Relaxed structures from a DFT study of Ti on Ir's site at the coherent twin boundary on (111) in Ir (Fm-3m)

They can include metastable forms and reference structures, such as a clean host or a free molecule. Learned potentials proposed many of the starting structures, and made any amorphous part.

A guest at one site (Ir191Ti), relaxed in r2SCAN:
192
Lattice="8.1569 -4.7094 0 0 9.4187 0 0 0 35.5277" pbc="T T T"
Ir 4.078 -2.355 -0.003
Ir 6.808 -2.373 -0.003
Ti 0 0 -0.003
Ir 2.698 0 -0.003
Ir 5.438 0 -0.003
Ir 1.349 2.336 -0.003
Ir 4.078 2.355 -0.003
Ir 6.808 2.373 -0.003
Ir 0 4.709 -0.003
Ir 2.719 4.709 -0.003
Ir 5.459 4.709 -0.003
Ir 1.349 7.082 -0.003
Ir 5.442 -3.142 2.21
Ir 1.353 -0.781 2.208
Ir 4.078 -0.788 2.215
Ir 6.8 -0.784 2.215
Ir 0 1.563 2.208
Ir 2.715 1.568 2.21
Ir 5.436 1.572 2.215
Ir 1.357 3.925 2.215
Ir 4.079 3.922 2.215
Ir 6.804 3.928 2.208
Ir 0 6.284 2.21
Ir 2.721 6.281 2.215
Ir 6.8 -3.926 4.437
Ir 5.443 -1.572 4.438
Ir 1.357 0.784 4.437
Ir 4.075 0.782 4.438
Ir 6.796 0.79 4.438
Ir 2.714 3.138 4.438
Ir 1.36 5.499 4.438
Ir 4.082 5.491 4.438
Ir 0 7.852 4.437
Ir 2.73 -1.576 4.46
Ir 5.427 3.133 4.46
Ir 0 3.152 4.46
Ir 4.079 -2.355 6.648
Ir 0 0 6.644
Ir 5.438 0 6.65
Ir 4.078 2.354 6.648
Ir 0 4.71 6.648
Ir 2.719 4.709 6.65
Ir 6.797 -2.355 6.652
Ir 2.719 0.001 6.652
Ir 1.36 2.354 6.652
Ir 6.798 2.355 6.652
Ir 5.438 4.71 6.652
Ir 1.359 7.064 6.652
Ir 5.437 -3.139 8.877
Ir 1.359 -0.785 8.878
Ir 4.078 -0.785 8.88
Ir 6.798 -0.785 8.88
Ir 0 1.569 8.878
Ir 2.719 1.57 8.877
Ir 5.438 1.571 8.88
Ir 1.359 3.924 8.88
Ir 4.079 3.924 8.88
Ir 6.798 3.925 8.878
Ir 0 6.279 8.877
Ir 2.719 6.28 8.88
Ir 4.078 -2.354 11.108
Ir 6.798 -2.354 11.109
Ir 0 0 11.109
Ir 2.719 0 11.109
Ir 5.438 0 11.107
Ir 1.359 2.355 11.109
Ir 4.079 2.355 11.108
Ir 6.797 2.355 11.109
Ir 0 4.709 11.108
Ir 2.719 4.709 11.107
Ir 5.438 4.709 11.109
Ir 1.36 7.064 11.109
Ir 6.797 -3.924 13.317
Ir 2.719 -1.57 13.318
Ir 5.438 -1.57 13.317
Ir 1.36 0.785 13.317
Ir 4.079 0.785 13.317
Ir 6.797 0.784 13.317
Ir 0 3.14 13.318
Ir 2.719 3.14 13.317
Ir 5.437 3.139 13.318
Ir 1.359 5.494 13.317
Ir 4.078 5.495 13.317
Ir 0 7.849 13.317
Ir 5.438 -3.14 15.54
Ir 1.359 -0.785 15.54
Ir 4.078 -0.785 15.54
Ir 6.798 -0.785 15.54
Ir 0 1.57 15.54
Ir 2.719 1.57 15.54
Ir 5.438 1.57 15.54
Ir 1.359 3.925 15.54
Ir 4.078 3.924 15.54
Ir 6.798 3.925 15.54
Ir 0 6.28 15.54
Ir 2.719 6.279 15.54
Ir 4.078 -2.355 17.76
Ir 6.797 -2.354 17.76
Ir 0 0 17.76
Ir 2.719 0 17.76
Ir 5.438 0 17.76
Ir 1.36 2.355 17.76
Ir 4.078 2.355 17.76
Ir 6.797 2.354 17.76
Ir 0 4.709 17.76
Ir 2.719 4.709 17.76
Ir 5.438 4.709 17.76
Ir 1.36 7.064 17.76
Ir 6.798 -3.925 19.981
Ir 2.719 -1.57 19.98
Ir 5.438 -1.57 19.981
Ir 1.359 0.785 19.981
Ir 4.078 0.785 19.981
Ir 6.798 0.785 19.981
Ir 0 3.139 19.98
Ir 2.719 3.14 19.981
Ir 5.438 3.14 19.98
Ir 1.359 5.494 19.981
Ir 4.078 5.494 19.981
Ir 0 7.849 19.981
Ir 5.437 -3.139 22.203
Ir 1.36 -0.785 22.204
Ir 4.079 -0.785 22.204
Ir 6.797 -0.784 22.204
Ir 0 1.57 22.204
Ir 2.719 1.57 22.203
Ir 5.438 1.57 22.204
Ir 1.359 3.925 22.204
Ir 4.078 3.924 22.204
Ir 6.797 3.924 22.204
Ir 0 6.279 22.203
Ir 2.719 6.279 22.204
Ir 4.079 -2.355 24.413
Ir 6.797 -2.355 24.412
Ir 0 0 24.412
Ir 2.719 0 24.412
Ir 5.438 0 24.414
Ir 1.36 2.355 24.412
Ir 4.078 2.354 24.413
Ir 6.798 2.354 24.412
Ir 0 4.71 24.413
Ir 2.719 4.709 24.414
Ir 5.438 4.71 24.412
Ir 1.359 7.064 24.412
Ir 6.798 -3.925 26.643
Ir 2.719 -1.57 26.644
Ir 5.438 -1.571 26.64
Ir 1.359 0.785 26.643
Ir 4.078 0.785 26.64
Ir 6.798 0.785 26.64
Ir 0 3.14 26.644
Ir 2.719 3.139 26.64
Ir 5.437 3.139 26.644
Ir 1.359 5.495 26.64
Ir 4.079 5.495 26.64
Ir 0 7.85 26.643
Ir 4.078 -2.354 28.873
Ir 6.798 -2.355 28.868
Ir 0 0 28.877
Ir 2.719 -0.001 28.868
Ir 5.438 0 28.871
Ir 1.359 2.355 28.868
Ir 4.079 2.355 28.873
Ir 6.797 2.355 28.868
Ir 0 4.709 28.873
Ir 2.719 4.709 28.871
Ir 5.438 4.709 28.868
Ir 1.36 7.065 28.868
Ir 5.427 -3.133 31.061
Ir 1.357 -0.784 31.084
Ir 4.075 -0.782 31.083
Ir 6.796 -0.79 31.083
Ir 0 1.567 31.084
Ir 2.73 1.576 31.061
Ir 5.443 1.572 31.083
Ir 1.36 3.919 31.083
Ir 4.082 3.928 31.083
Ir 6.8 3.926 31.084
Ir 0 6.266 31.061
Ir 2.714 6.281 31.083
Ir 6.804 -3.928 33.313
Ir 2.715 -1.568 33.31
Ir 5.436 -1.572 33.306
Ir 1.353 0.781 33.313
Ir 4.078 0.788 33.306
Ir 6.8 0.784 33.306
Ir 0 3.135 33.31
Ir 2.721 3.137 33.306
Ir 5.442 3.142 33.31
Ir 1.357 5.494 33.306
Ir 4.079 5.497 33.306
Ir 0 7.856 33.313
